Relaxed structures from a DFT study of interstitial C at the Σ3 (111)[1-10] symmetric tilt grain boundary in bcc W; one C atom per 0.17 nm² of boundary, pulled along its normal at 0 K with the lateral lattice held, 30-site bicrystal 4.5 Å across at its narrowest with boundaries 14 Å apart

They can include metastable forms, forms that only their symmetry keeps from distorting, and reference structures, such as a clean host or a free molecule. Many lattices were held, and may come from another functional. Learned potentials proposed many of the starting structures, and made any amorphous part.

A periodic cell (2 C and 30 W atoms), relaxed in RPBE with the lattice held, which leaves a tensile stress of 36.8 GPa along z:
32
Lattice="4.5238 0 0 2.2619 3.9177 0 0 0 33.5413" pbc="T T T"
C 1.377 2.098 0.518
W 3.904 2.507 1.505
W 1.6 1.121 2.492
W 6.109 3.776 3.717
W 3.853 2.442 4.687
W 1.6 1.153 5.769
W 6.121 3.76 6.788
W 3.858 2.459 7.854
W 1.599 1.151 8.903
W 6.122 3.766 9.952
W 3.864 2.457 11.018
W 1.597 1.151 12.038
W 6.139 3.761 13.119
W 3.855 2.475 14.091
W 1.624 1.133 15.314
W 6.057 3.748 16.302
C 5.409 1.815 17.288
W 2.882 1.406 18.274
W 5.186 2.792 19.263
W 0.677 0.138 20.488
W 2.933 1.471 21.458
W 5.187 2.761 22.54
W 0.666 0.154 23.559
W 2.929 1.455 24.625
W 5.188 2.763 25.674
W 0.665 0.149 26.723
W 2.922 1.458 27.789
W 5.19 2.763 28.809
W 0.647 0.153 29.891
W 2.931 1.439 30.861
W 5.162 2.78 32.086
W 0.73 0.165 33.074

A periodic cell (2 C and 30 W atoms), relaxed in RPBE with the lattice held, which leaves a tensile stress of 39.9 GPa along z:
32
Lattice="4.5238 0 0 2.2619 3.9177 0 0 0 34.3941" pbc="T T T"
C 1.337 2.081 0.528
W 3.9 2.535 1.549
W 1.593 1.152 2.539
W 6.094 3.795 3.832
W 3.837 2.464 4.817
W 1.584 1.172 5.928
W 6.105 3.781 6.965
W 3.843 2.479 8.055
W 1.583 1.171 9.125
W 6.106 3.786 10.194
W 3.848 2.477 11.285
W 1.582 1.169 12.322
W 6.122 3.783 13.434
W 3.841 2.493 14.418
W 1.595 1.152 15.713
W 6.029 3.763 16.701
C 5.441 1.837 17.724
W 2.877 1.382 18.746
W 5.184 2.765 19.736
W 0.683 0.123 21.03
W 2.941 1.453 22.014
W 5.193 2.745 23.125
W 0.673 0.137 24.163
W 2.936 1.439 25.253
W 5.195 2.747 26.323
W 0.672 0.132 27.392
W 2.931 1.441 28.483
W 5.197 2.748 29.52
W 0.657 0.135 30.632
W 2.937 1.425 31.616
W 5.184 2.766 32.911
W 0.75 0.155 33.899

A periodic cell (2 C and 30 W atoms), relaxed in RPBE with the lattice held, which leaves a tensile stress of 42.3 GPa along z:
32
Lattice="4.5238 0 0 2.2619 3.9177 0 0 0 35.2468" pbc="T T T"
C 1.314 2.069 0.54
W 3.899 2.561 1.593
W 1.593 1.182 2.578
W 6.081 3.812 3.952
W 3.825 2.485 4.954
W 1.572 1.19 6.098
W 6.093 3.801 7.151
W 3.83 2.498 8.264
W 1.571 1.19 9.352
W 6.093 3.805 10.441
W 3.835 2.497 11.553
W 1.569 1.189 12.607
W 6.108 3.804 13.749
W 3.829 2.514 14.752
W 1.566 1.167 16.121
W 6.003 3.776 17.11
C 5.464 1.856 18.163
W 2.876 1.364 19.216
W 5.182 2.744 20.202
W 0.695 0.114 21.576
W 2.952 1.441 22.577
W 5.204 2.735 23.721
W 0.685 0.125 24.774
W 2.947 1.427 25.886
W 5.206 2.735 26.974
W 0.684 0.12 28.062
W 2.943 1.427 29.174
W 5.208 2.736 30.228
W 0.67 0.121 31.371
W 2.947 1.412 32.373
W 5.213 2.757 33.747
W 0.774 0.146 34.733

A periodic cell (2 C and 30 W atoms), relaxed in RPBE with the lattice held, which leaves a tensile stress of 43.2 GPa along z:
32
Lattice="4.5238 0 0 2.2619 3.9177 0 0 0 35.6732" pbc="T T T"
C 1.303 2.072 0.541
W 3.896 2.583 1.611
W 1.594 1.207 2.587
W 6.069 3.821 4.015
W 3.814 2.496 5.025
W 1.562 1.2 6.187
W 6.082 3.81 7.245
W 3.819 2.507 8.368
W 1.56 1.198 9.462
W 6.083 3.814 10.559
W 3.824 2.506 11.679
W 1.558 1.197 12.739
W 6.096 3.812 13.896
W 3.82 2.521 14.91
W 1.54 1.173 16.324
W 5.981 3.782 17.31
C 5.463 1.859 18.377
W 2.879 1.352 19.445
W 5.178 2.728 20.418
W 0.7 0.115 21.851
W 2.956 1.441 22.861
W 5.208 2.737 24.022
W 0.688 0.126 25.08
W 2.95 1.429 26.203
W 5.209 2.737 27.297
W 0.686 0.122 28.394
W 2.946 1.429 29.514
W 5.21 2.738 30.574
W 0.673 0.123 31.732
W 2.949 1.414 32.745
W 5.23 2.762 34.161
W 0.788 0.152 35.145

A periodic cell (2 C and 30 W atoms), relaxed in RPBE with the lattice held, which leaves a tensile stress of 43.5 GPa along z:
32
Lattice="4.5238 0 0 2.2619 3.9177 0 0 0 35.8863" pbc="T T T"
C 1.31 2.07 0.545
W 3.907 2.589 1.618
W 1.608 1.215 2.593
W 6.077 3.821 4.051
W 3.822 2.497 5.067
W 1.57 1.2 6.234
W 6.09 3.811 7.296
W 3.828 2.508 8.421
W 1.569 1.199 9.519
W 6.092 3.814 10.617
W 3.832 2.507 11.743
W 1.568 1.198 12.804
W 6.104 3.815 13.972
W 3.83 2.524 14.988
W 1.536 1.175 16.443
W 5.983 3.788 17.417
C 5.468 1.86 18.492
W 2.87 1.341 19.566
W 5.171 2.715 20.542
W 0.698 0.11 21.993
W 2.953 1.434 23.009
W 5.206 2.732 24.175
W 0.685 0.119 25.236
W 2.948 1.424 26.362
W 5.207 2.731 27.46
W 0.684 0.117 28.557
W 2.944 1.423 29.683
W 5.207 2.733 30.744
W 0.671 0.116 31.911
W 2.945 1.407 32.927
W 5.243 2.755 34.382
W 0.796 0.141 35.355

A periodic cell (30 W atoms), relaxed in r2SCAN with the lattice held, which leaves a compressive stress of 0.3 GPa along z:
30
Lattice="4.487 0 0 2.2435 3.8859 0 0 0 28.1939" pbc="T T T"
W 4.486 0.001 0.007
W 4.48 2.59 1.254
W 2.237 1.294 2.016
W 6.723 3.885 2.91
W 4.48 2.589 3.876
W 2.236 1.294 4.76
W 6.723 3.884 5.672
W 4.479 2.589 6.604
W 2.236 1.294 7.508
W 6.722 3.884 8.44
W 4.479 2.589 9.351
W 2.235 1.294 10.236
W 6.722 3.884 11.201
W 4.48 2.589 12.096
W 2.236 1.294 12.858
W 4.485 0.001 14.104
W 2.247 1.299 15.35
W 4.491 2.594 16.113
W 0.004 0.003 17.007
W 2.248 1.298 17.973
W 4.492 2.594 18.857
W 0.005 0.003 19.768
W 2.249 1.298 20.7
W 4.492 2.593 21.605
W 0.005 0.003 22.537
W 2.249 1.298 23.448
W 4.492 2.593 24.333
W 0.006 0.002 25.298
W 2.248 1.297 26.193
W 4.492 2.593 26.955

A periodic cell (30 W atoms), relaxed in r2SCAN with the lattice held, which leaves a tensile stress of 38.9 GPa along z:
30
Lattice="4.487 0 0 2.2435 3.8859 0 0 0 32.423" pbc="T T T"
W 4.488 2.592 1.382
W 2.245 1.297 2.451
W 0.001 0.002 3.475
W 4.488 2.593 4.481
W 2.245 1.298 5.515
W 0.001 0.002 6.539
W 4.488 2.593 7.584
W 2.245 1.298 8.62
W 0.002 0.002 9.665
W 4.489 2.593 10.689
W 2.246 1.298 11.724
W 0.004 0.003 12.729
W 4.49 2.593 13.754
W 2.247 1.298 14.823
W 0.005 0.003 16.21
W 2.247 1.297 17.594
W 4.491 2.592 18.664
W 0.004 0.002 19.687
W 2.247 1.297 20.694
W 4.49 2.592 21.728
W 0.003 0.001 22.752
W 2.246 1.296 23.796
W 4.49 2.591 24.833
W 0.003 0 25.877
W 2.246 1.296 26.901
W 4.489 2.591 27.936
W 0.002 0 28.941
W 2.246 1.295 29.965
W 4.489 2.591 31.034
W 0 0 32.42

A periodic cell (30 W atoms), relaxed in r2SCAN with the lattice held, which leaves a tensile stress of 45.4 GPa along z:
30
Lattice="4.487 0 0 2.2435 3.8859 0 0 0 34.1146" pbc="T T T"
W 4.489 2.586 1.436
W 2.245 1.291 2.623
W 2.245 3.882 3.706
W 4.488 2.586 4.749
W 2.245 1.29 5.83
W 2.245 3.881 6.891
W 4.489 2.586 7.988
W 2.245 1.291 9.067
W 2.245 3.881 10.163
W 4.489 2.587 11.224
W 2.246 1.292 12.304
W 2.246 3.883 13.347
W 4.49 2.588 14.43
W 2.247 1.294 15.617
W 0.005 0.001 17.046
W 2.248 1.296 18.491
W 4.49 2.592 19.68
W 0.004 0.002 20.763
W 2.247 1.297 21.806
W 4.492 2.593 22.888
W 0.004 0.002 23.948
W 2.248 1.298 25.045
W 4.491 2.593 26.124
W 0.004 0.002 27.221
W 2.247 1.297 28.282
W 4.49 2.592 29.363
W 0.003 0 30.406
W 2.247 1.296 31.489
W 4.49 2.589 32.676
W 2.248 3.876 34.111

A periodic cell (30 W atoms), relaxed in r2SCAN with the lattice held, which leaves a tensile stress of 46.6 GPa along z:
30
Lattice="4.487 0 0 2.2435 3.8859 0 0 0 34.749" pbc="T T T"
W 4.494 2.586 1.458
W 2.251 1.29 2.698
W 2.251 3.88 3.812
W 4.494 2.586 4.873
W 2.25 1.29 5.973
W 2.25 3.88 7.043
W 4.494 2.584 8.151
W 2.251 1.288 9.238
W 2.25 3.878 10.344
W 4.493 2.583 11.417
W 2.25 1.288 12.512
W 2.25 3.877 13.575
W 4.493 2.581 14.686
W 2.249 1.288 15.916
W 0.015 0.004 17.344
W 2.247 1.288 18.833
W 4.491 2.584 20.071
W 2.248 3.879 21.184
W 2.248 1.289 22.246
W 4.492 2.585 23.345
W 2.248 3.881 24.415
W 2.248 1.29 25.523
W 4.492 2.586 26.609
W 2.248 3.882 27.715
W 2.248 1.292 28.788
W 4.491 2.588 29.883
W 2.248 3.884 30.947
W 2.248 1.293 32.059
W 4.491 2.589 33.29
W 4.487 0.005 34.714

A periodic cell (30 W atoms), relaxed in RPBE with the lattice held, which leaves a tensile stress of 42.3 GPa along z:
30
Lattice="4.5238 0 0 2.2619 3.9177 0 0 0 35.0336" pbc="T T T"
W 4.486 0.001 0.006
W 4.518 2.612 1.453
W 2.26 1.306 2.718
W 4.521 0 3.837
W 4.52 2.612 4.914
W 2.258 1.306 6.014
W 4.521 0 7.089
W 4.52 2.612 8.199
W 2.258 1.306 9.288
W 4.521 0.001 10.397
W 4.521 2.613 11.472
W 2.259 1.307 12.574
W 4.52 0 13.651
W 4.52 2.612 14.77
W 2.259 1.309 16.035
W 4.526 0.03 17.491
W 2.259 1.308 18.966
W 4.521 2.612 20.232
W 4.521 0.001 21.353
W 2.259 1.307 22.427
W 4.52 2.613 23.53
W 4.52 0 24.604
W 2.258 1.307 25.715
W 4.519 2.612 26.803
W 4.52 0 27.914
W 2.257 1.306 28.988
W 4.519 2.612 30.092
W 4.519 0 31.167
W 2.259 1.306 32.288
W 4.519 2.612 33.556
